Relaxed point defects in Y3Mo2Ga3O12 (Ia-3d)

Each is one defect in a periodic cell, named by the atoms that it adds and removes. Nearby atoms may have rearranged, and its site needn't be the most stable one. Unless it was free, the lattice is the bulk crystal's, which may come from another functional.

One Ga vacancy (Ga11Mo8O48Y12, net moment 1 μB), relaxed in r2SCAN:
79
Lattice="6.2495 6.2495 -6.2495 6.2495 6.2495 6.2495 6.2495 -6.2495 6.2495" pbc="T T T"
O 7.425 3.843 -3.474
Mo 3.132 3.122 -3.111
Mo 9.38 3.194 -3.099
Y 7.964 6.287 -3.143
O 9.58 4.892 -2.305
O 5.899 5.49 -1.934
Y 6.235 3.147 -1.58
O 8.599 2.672 -1.253
O 10.122 9.044 -1.197
O 3.898 3.447 -1.144
O 8.193 6.619 -0.734
O 11.803 4.389 -0.346
Ga 9.388 1.554 -0.01
Y 9.35 4.703 -0.036
Ga 9.384 7.829 -0.023
Mo 12.498 12.476 0.002
Mo 6.245 -0.022 0.078
Y 3.096 1.542 0.082
O 6.992 4.289 0.321
O 11.764 10.51 0.34
O 5.562 1.862 0.354
O 1.922 -0.412 0.72
O 8.201 0.363 0.737
O 10.573 6.604 0.71
O 10.122 2.806 1.13
Ga 6.257 3.114 1.555
Y 12.517 3.095 1.579
Ga 12.496 9.356 1.573
O 6.062 -0.809 1.783
O 12.16 0.753 1.943
O 12.851 5.61 1.91
O 3.263 1.29 2.248
O 9.727 -1.182 2.377
O 9.014 5.074 2.355
O 5.068 3.864 2.743
O 7.426 2.371 2.764
O 11.325 8.601 2.79
Y 7.726 0.001 3.124
Ga 10.952 -0.005 3.124
Mo 9.371 3.119 3.106
Ga 7.804 6.248 3.123
Y 10.923 6.247 3.127
Ga 14.067 6.26 3.148
O 11.311 3.901 3.443
O 7.44 -2.378 3.496
O 13.645 2.405 3.491
O 9.732 1.181 3.872
O 15.295 5.102 3.882
O 9.028 7.411 3.873
O 6.594 5.478 4.294
O 12.823 6.905 4.357
O 6.057 0.789 4.478
Ga 6.26 -3.107 4.699
Y 6.22 3.076 4.668
Ga 12.467 3.146 4.677
O 8.639 3.429 5.083
O 8.207 -0.352 5.504
O 10.578 5.862 5.547
O 16.815 6.597 5.499
O 13.251 4.378 5.811
O 6.964 -4.306 5.909
O 11.739 1.993 5.927
Ga 9.383 -1.564 6.248
Mo 6.252 0.017 6.185
Mo 12.495 0.016 6.246
Y 9.381 1.541 6.237
Y 15.644 4.694 6.244
Ga 9.368 4.661 6.257
O 7.021 1.865 6.694
O 10.544 -0.334 7.009
O 8.553 -2.708 7.413
O 14.874 2.795 7.417
O 10.082 3.472 7.513
Y 12.528 3.16 7.825
O 12.839 0.769 8.206
O 9.033 1.23 8.71
Mo 9.351 -3.133 9.339
Y 10.939 -0.007 9.384
O 11.307 2.431 9.741
